Relaxed crystal structures

Ag3SI (R3), relaxed in r2SCAN:
{"group": "R3", "cell": {"a": 6.92, "c": 8.547}, "sites": [["I", "3a", 0, 0, 0], ["S", "3a", 0, 0, 0.5414], ["Ag", "9b", 0.2055, 0.2797, 0.3184]]}

AgHgSI (P2221), relaxed in r2SCAN:
{"group": "P222_1", "cell": {"a": 6.231, "b": 6.031, "c": 6.421}, "sites": [["Hg", "2a", 0.111, 0, 0], ["Ag", "2b", 0.7554, 0.5, 0], ["S", "2c", 0, 0.2795, 0.25], ["I", "2d", 0.5, 0.7804, 0.25]]}

Ag2HgSI2 (C2221), relaxed in r2SCAN:
{"group": "C222_1", "cell": {"a": 6.11, "b": 19.087, "c": 6.43}, "sites": [["Hg", "4a", 0.0947, 0, 0], ["S", "4b", 0, 0.089, 0.25], ["Ag", "8c", 0.7025, 0.1571, 0.0589], ["I", "4b", 0, 0.4277, 0.25], ["I", "4b", 0, 0.7703, 0.25]]}

Ag2HgS2 (P21/c), relaxed in r2SCAN:
{"group": "P2_1/c", "cell": {"a": 4.515, "b": 8.897, "c": 7.917, "beta": 131.17}, "sites": [["Hg", "2a", 0, 0, 0], ["Ag", "4e", 0.1943, 0.3666, 0.0101], ["S", "4e", 0.4566, 0.1559, 0.3081]]}

AgHgSI (I212121), relaxed in r2SCAN:
{"group": "I2_12_12_1", "cell": {"a": 6.094, "b": 6.454, "c": 12.452}, "sites": [["Hg", "4a", 0.1182, 0, 0.25], ["Ag", "4b", 0.25, 0.4636, 0], ["S", "4c", 0, 0.25, 0.1173], ["I", "4c", 0, 0.25, 0.6288]]}

Hg3S2I2 (R-3m), relaxed in r2SCAN:
{"group": "R-3m", "cell": {"a": 7.066, "c": 16.562}, "sites": [["Hg", "9d", 0.5, 0, 0.5], ["I", "3a", 0, 0, 0], ["I", "3b", 0, 0, 0.5], ["S", "6c", 0, 0, 0.2441]]}

AgHgSI (Pmc21), relaxed in r2SCAN:
{"group": "Pmc2_1", "cell": {"a": 4.625, "b": 7.346, "c": 7.111}, "sites": [["Hg", "2a", 0, 0.476, 0.359], ["S", "2a", 0, 0.2855, 0.088], ["Ag", "2b", 0.5, 0.1552, 0.0087], ["I", "2b", 0.5, 0.2217, 0.5945]]}
